Relaxed structures: Im-3m Mo(110) on Im-3m Cs(110)

4 cells of Mo(110) on 1 of Cs(110), with [1-11] along [1-1-1]; the film is strained by −2.2% and −2.2% in the plane and +1.5% along its normal. The learned potential PET-MAD placed the film on the substrate, for up to three pairs of terminations. DFT then relaxed up to 6 Å on each side of the interface, with the rest of the substrate held and the rest of the film rigid, and the same atoms of each slab alone.

The interface (Cs3Mo24), relaxed in r2SCAN+rVV10:
27
Lattice="5.3352 0 0 -1.7784 5.0301 0 0 0 38.4" pbc="T T F"
Cs -1.777 5.029 7.477
Cs 1.778 2.515 11.827
Cs -1.255 4.706 16.367
Mo -0.592 2.401 19.73
Mo 2.067 2.41 19.704
Mo 1.186 4.922 19.729
Mo -1.484 4.921 19.773
Mo 1.183 1.148 21.943
Mo 3.841 1.15 21.942
Mo 0.298 3.656 21.945
Mo 2.958 3.657 21.943
Mo -0.597 2.403 24.213
Mo 2.07 2.403 24.215
Mo -1.487 4.918 24.21
Mo 1.181 4.918 24.213
Mo 1.181 1.146 26.481
Mo 3.849 1.146 26.481
Mo 0.292 3.661 26.481
Mo 2.96 3.661 26.481
Mo -0.597 2.403 28.737
Mo 2.071 2.403 28.737
Mo -1.486 4.918 28.737
Mo 1.181 4.918 28.737
Mo 1.179 1.146 30.922
Mo 3.847 1.146 30.922
Mo 0.29 3.661 30.922
Mo 2.958 3.661 30.922

The slab of Im-3m Cs(110) alone (Cs3), relaxed in r2SCAN+rVV10:
3
Lattice="5.3352 0 0 -1.7784 5.0301 0 0 0 22.4" pbc="T T F"
Cs -1.777 5.029 6.838
Cs 1.778 2.515 11.188
Cs -1.688 4.96 15.562

The strained slab of Im-3m Mo(110) alone (Mo24), relaxed in r2SCAN+rVV10:
24
Lattice="5.3352 0 0 -1.7784 5.0301 0 0 0 25.6" pbc="T T F"
Mo -0.571 2.428 7.189
Mo 2.098 2.427 7.189
Mo -1.461 4.943 7.189
Mo 1.206 4.943 7.189
Mo 1.21 1.174 9.378
Mo 3.878 1.174 9.378
Mo 0.321 3.689 9.378
Mo 2.988 3.689 9.378
Mo -0.568 2.432 11.656
Mo 2.099 2.432 11.656
Mo -1.457 4.947 11.656
Mo 1.21 4.947 11.656
Mo 1.211 1.175 13.924
Mo 3.878 1.175 13.924
Mo 0.322 3.69 13.924
Mo 2.989 3.69 13.924
Mo -0.568 2.432 16.18
Mo 2.1 2.432 16.18
Mo -1.457 4.947 16.18
Mo 1.211 4.947 16.18
Mo 1.208 1.175 18.365
Mo 3.876 1.175 18.365
Mo 0.319 3.691 18.365
Mo 2.987 3.691 18.365
